Relaxed structures: Rh(001) on LiGaO2(010) (β-NaFeO2 structure)

The metal film is strained to fit the substrate, and the learned potential PET-MAD placed it. DFT then relaxed the substrate's upper half and the film's two nearest planes, with the rest of the film rigid.

The interface (32 Ga, 32 Li, 64 O and 56 Rh atoms), relaxed in r2SCAN+rVV10:
184
Lattice="0 5.373 0 -19.9452 0 0 0 0 29.8145" pbc="T T F"
O -19.297 4.988 5.5
O -14.31 4.988 5.5
O -9.324 4.988 5.5
O -4.338 4.988 5.5
Li -17.474 4.929 5.558
Li -12.487 4.929 5.558
Li -7.501 4.929 5.558
Li -2.515 4.929 5.558
O -16.762 3.109 5.654
O -11.775 3.109 5.654
O -6.789 3.109 5.654
O -1.803 3.109 5.654
Ga -15.015 3.453 5.855
Ga -10.028 3.453 5.855
Ga -5.042 3.453 5.855
Ga -0.056 3.453 5.855
Li -19.885 0.525 7.061
Li -14.899 0.525 7.061
Li -9.912 0.525 7.061
Li -4.926 0.525 7.061
Ga -17.42 2.236 7.132
Ga -12.434 2.236 7.132
Ga -7.447 2.236 7.132
Ga -2.461 2.236 7.132
O -19.268 2.325 7.083
O -14.282 2.325 7.083
O -9.296 2.325 7.083
O -4.309 2.325 7.083
O -16.864 0.49 7.204
O -11.877 0.49 7.204
O -6.891 0.49 7.204
O -1.905 0.49 7.204
O -16.867 3.174 8.642
O -11.88 3.174 8.642
O -6.894 3.174 8.642
O -1.908 3.174 8.642
Ga -17.425 4.931 8.702
Ga -12.439 4.931 8.702
Ga -7.452 4.931 8.702
Ga -2.466 4.931 8.702
Li -19.894 3.132 8.771
Li -14.908 3.132 8.771
Li -9.921 3.132 8.771
Li -4.935 3.132 8.771
O -19.276 5.002 8.779
O -14.29 5.002 8.779
O -9.304 5.002 8.779
O -4.317 5.002 8.779
O -16.78 0.38 10.229
O -11.794 0.38 10.229
O -6.808 0.38 10.229
O -1.821 0.38 10.229
Ga -19.916 0.447 10.305
Ga -14.93 0.447 10.305
Ga -9.943 0.447 10.305
Ga -4.957 0.447 10.305
Li -17.402 2.248 10.294
Li -12.416 2.248 10.294
Li -7.429 2.248 10.294
Li -2.443 2.248 10.294
O -19.366 2.203 10.372
O -14.379 2.203 10.372
O -9.393 2.203 10.372
O -4.407 2.203 10.372
O -19.375 4.888 11.813
Li -17.419 4.913 11.839
O -14.37 4.887 11.804
O -9.389 4.899 11.815
O -4.418 4.894 11.82
Ga -19.934 3.133 11.879
O -16.787 3.068 11.905
Ga -14.94 3.14 11.859
O -11.779 3.065 11.933
Ga -9.924 3.139 11.88
Ga -4.946 3.129 11.893
Li -12.409 4.921 11.863
Li -7.412 4.94 11.902
Li -2.452 4.932 11.902
O -6.802 3.058 11.96
O -1.834 3.054 11.952
Li -14.919 0.443 13.435
Ga -17.447 2.2 13.387
Ga -12.442 2.219 13.418
O -19.285 2.303 13.399
O -14.29 2.29 13.361
O -9.303 2.325 13.414
O -4.305 2.318 13.426
Li -19.923 0.442 13.476
Li -9.915 0.449 13.479
Li -4.909 0.43 13.53
O -16.858 0.464 13.462
O -11.898 0.465 13.524
Ga -7.446 2.243 13.482
Ga -2.457 2.223 13.482
O -6.909 0.484 13.588
O -1.914 0.466 13.575
O -16.862 3.148 14.853
O -11.959 3.15 14.947
Ga -17.429 4.879 14.93
Li -14.936 3.132 14.972
O -1.817 3.142 14.956
O -6.882 3.186 14.977
Ga -12.498 4.9 14.998
Li -9.989 3.162 15.103
Ga -7.475 4.92 15.089
Ga -2.367 4.886 15.109
O -19.248 5.018 15.106
O -14.343 4.966 15.095
Li -19.83 3.13 15.179
Li -4.901 3.147 15.166
O -9.326 5.008 15.155
O -4.215 4.986 15.197
Li -12.762 2.207 16.386
Li -7.537 2.201 16.444
O -16.873 0.311 16.49
O -11.903 0.441 16.493
O -6.711 0.44 16.532
Li -2.31 2.135 16.46
Li -16.762 2.243 16.452
O -1.562 0.36 16.553
O -14.7 2.169 16.614
O -9.402 2.228 16.629
Ga -14.96 0.307 16.69
Ga -10.013 0.472 16.676
O -4.188 2.199 16.696
Ga -19.572 0.429 16.763
Ga -4.809 0.439 16.753
O -19.366 2.304 16.999
Rh -17.806 5.168 18.5
Rh -9.396 2.486 18.647
Rh -1.121 5.133 18.592
Rh -12.276 5.165 18.604
Rh -6.622 5.153 18.621
Rh -18.016 2.512 18.651
Rh -15.035 2.485 18.663
Rh -3.76 2.491 18.678
Rh -0.838 2.513 18.662
Rh -12.232 2.495 18.82
Rh -6.538 2.496 18.802
Rh -9.402 5.131 18.867
Rh -3.757 5.14 18.85
Rh -15.076 5.121 18.963
Rh -19.384 1.134 20.491
Rh -13.629 1.146 20.529
Rh -10.824 1.135 20.518
Rh -5.148 1.133 20.535
Rh -16.608 1.156 20.485
Rh -7.972 1.152 20.511
Rh -2.259 1.155 20.508
Rh -16.631 3.756 20.484
Rh -13.579 3.82 20.527
Rh -10.837 3.811 20.522
Rh -7.925 3.798 20.52
Rh -5.173 3.833 20.526
Rh -2.218 3.762 20.505
Rh -19.379 3.886 20.464
Rh -17.951 2.478 22.336
Rh -15.101 2.478 22.336
Rh -12.252 2.478 22.336
Rh -9.403 2.478 22.336
Rh -6.553 2.478 22.336
Rh -3.704 2.478 22.336
Rh -0.855 2.478 22.336
Rh -17.951 5.165 22.336
Rh -15.101 5.165 22.336
Rh -12.252 5.165 22.336
Rh -9.403 5.165 22.336
Rh -6.553 5.165 22.336
Rh -3.704 5.165 22.336
Rh -0.855 5.165 22.336
Rh -19.375 1.135 24.23
Rh -16.526 1.135 24.23
Rh -13.677 1.135 24.23
Rh -10.827 1.135 24.23
Rh -7.978 1.135 24.23
Rh -5.129 1.135 24.23
Rh -2.279 1.135 24.23
Rh -19.375 3.822 24.23
Rh -16.526 3.822 24.23
Rh -13.677 3.822 24.23
Rh -10.827 3.822 24.23
Rh -7.978 3.822 24.23
Rh -5.129 3.822 24.23
Rh -2.279 3.822 24.23

The substrate's slab alone (32 Ga, 32 Li and 64 O atoms), relaxed in r2SCAN+rVV10:
128
Lattice="0 5.373 0 -19.9452 0 0 0 0 29.8145" pbc="T T F"
O -19.297 4.988 5.5
O -14.31 4.988 5.5
O -9.324 4.988 5.5
O -4.338 4.988 5.5
Li -17.474 4.929 5.558
Li -12.487 4.929 5.558
Li -7.501 4.929 5.558
Li -2.515 4.929 5.558
O -16.762 3.109 5.654
O -11.775 3.109 5.654
O -6.789 3.109 5.654
O -1.803 3.109 5.654
Ga -15.015 3.453 5.855
Ga -10.028 3.453 5.855
Ga -5.042 3.453 5.855
Ga -0.056 3.453 5.855
Li -19.885 0.525 7.061
Li -14.899 0.525 7.061
Li -9.912 0.525 7.061
Li -4.926 0.525 7.061
Ga -17.42 2.236 7.132
Ga -12.434 2.236 7.132
Ga -7.447 2.236 7.132
Ga -2.461 2.236 7.132
O -19.268 2.325 7.083
O -14.282 2.325 7.083
O -9.296 2.325 7.083
O -4.309 2.325 7.083
O -16.864 0.49 7.204
O -11.877 0.49 7.204
O -6.891 0.49 7.204
O -1.905 0.49 7.204
O -16.867 3.174 8.642
O -11.88 3.174 8.642
O -6.894 3.174 8.642
O -1.908 3.174 8.642
Ga -17.425 4.931 8.702
Ga -12.439 4.931 8.702
Ga -7.452 4.931 8.702
Ga -2.466 4.931 8.702
Li -19.894 3.132 8.771
Li -14.908 3.132 8.771
Li -9.921 3.132 8.771
Li -4.935 3.132 8.771
O -19.276 5.002 8.779
O -14.29 5.002 8.779
O -9.304 5.002 8.779
O -4.317 5.002 8.779
O -16.78 0.38 10.229
O -11.794 0.38 10.229
O -6.808 0.38 10.229
O -1.821 0.38 10.229
Ga -19.916 0.447 10.305
Ga -14.93 0.447 10.305
Ga -9.943 0.447 10.305
Ga -4.957 0.447 10.305
Li -17.402 2.248 10.294
Li -12.416 2.248 10.294
Li -7.429 2.248 10.294
Li -2.443 2.248 10.294
O -19.366 2.203 10.372
O -14.379 2.203 10.372
O -9.393 2.203 10.372
O -4.407 2.203 10.372
O -19.366 4.89 11.808
O -14.379 4.89 11.808
O -9.393 4.89 11.808
O -4.407 4.89 11.808
Ga -19.916 3.134 11.875
Ga -14.93 3.134 11.875
Ga -9.943 3.134 11.875
Ga -4.957 3.134 11.875
Li -17.402 4.934 11.885
Li -12.416 4.934 11.885
Li -7.429 4.934 11.885
Li -2.443 4.934 11.885
O -16.78 3.066 11.95
O -11.794 3.066 11.95
O -6.808 3.066 11.95
O -1.821 3.066 11.95
Li -19.894 0.445 13.408
Li -14.907 0.445 13.408
Li -9.921 0.445 13.408
Li -4.935 0.445 13.408
O -19.277 2.315 13.4
O -14.29 2.315 13.4
O -9.304 2.315 13.4
O -4.318 2.315 13.4
O -16.867 0.487 13.537
O -11.881 0.487 13.537
O -6.895 0.487 13.537
O -1.908 0.487 13.537
Ga -17.425 2.244 13.478
Ga -12.439 2.244 13.478
Ga -7.452 2.244 13.478
Ga -2.466 2.244 13.478
O -16.864 3.176 14.975
O -11.878 3.176 14.975
O -6.892 3.176 14.975
O -1.906 3.176 14.975
Ga -17.419 4.923 15.047
Ga -12.433 4.923 15.047
Ga -7.447 4.923 15.047
Ga -2.461 4.923 15.047
Li -19.885 3.211 15.119
Li -14.899 3.211 15.119
Li -9.912 3.211 15.119
Li -4.926 3.211 15.119
O -19.269 5.012 15.095
O -14.282 5.012 15.095
O -9.296 5.012 15.095
O -4.31 5.012 15.095
Ga -15.014 0.766 16.323
Ga -10.028 0.766 16.323
Ga -5.042 0.766 16.323
Ga -0.056 0.766 16.323
O -16.762 0.422 16.523
O -11.776 0.422 16.523
O -6.79 0.422 16.523
O -1.803 0.422 16.523
Li -17.474 2.242 16.62
Li -12.488 2.242 16.62
Li -7.502 2.242 16.62
Li -2.515 2.242 16.62
O -19.298 2.301 16.679
O -14.312 2.301 16.679
O -9.326 2.301 16.679
O -4.339 2.301 16.679

The strained film alone (56 Rh atoms), relaxed in r2SCAN+rVV10:
56
Lattice="0 5.373 0 -19.9452 0 0 0 0 29.8145" pbc="T T F"
Rh -18.134 1.327 18.965
Rh -15.284 1.327 18.965
Rh -12.435 1.327 18.965
Rh -9.586 1.327 18.965
Rh -6.736 1.327 18.965
Rh -3.887 1.327 18.965
Rh -1.038 1.327 18.965
Rh -18.134 4.013 18.965
Rh -15.284 4.013 18.965
Rh -12.435 4.013 18.965
Rh -9.586 4.013 18.965
Rh -6.736 4.013 18.965
Rh -3.887 4.013 18.965
Rh -1.038 4.013 18.965
Rh -19.563 2.672 20.709
Rh -16.714 2.672 20.709
Rh -13.864 2.672 20.709
Rh -11.015 2.672 20.709
Rh -8.166 2.672 20.709
Rh -5.316 2.672 20.709
Rh -2.467 2.672 20.709
Rh -19.563 5.358 20.709
Rh -16.714 5.358 20.709
Rh -13.864 5.358 20.709
Rh -11.015 5.358 20.709
Rh -8.166 5.358 20.709
Rh -5.316 5.358 20.709
Rh -2.467 5.358 20.709
Rh -18.138 1.328 22.535
Rh -15.289 1.328 22.535
Rh -12.44 1.328 22.535
Rh -9.59 1.328 22.535
Rh -6.741 1.328 22.535
Rh -3.892 1.328 22.535
Rh -1.042 1.328 22.535
Rh -18.138 4.015 22.535
Rh -15.289 4.015 22.535
Rh -12.44 4.015 22.535
Rh -9.59 4.015 22.535
Rh -6.741 4.015 22.535
Rh -3.892 4.015 22.535
Rh -1.042 4.015 22.535
Rh -19.563 2.671 24.429
Rh -16.714 2.671 24.429
Rh -13.864 2.671 24.429
Rh -11.015 2.671 24.429
Rh -8.166 2.671 24.429
Rh -5.316 2.671 24.429
Rh -2.467 2.671 24.429
Rh -19.563 5.358 24.429
Rh -16.714 5.358 24.429
Rh -13.864 5.358 24.429
Rh -11.015 5.358 24.429
Rh -8.166 5.358 24.429
Rh -5.316 5.358 24.429
Rh -2.467 5.358 24.429
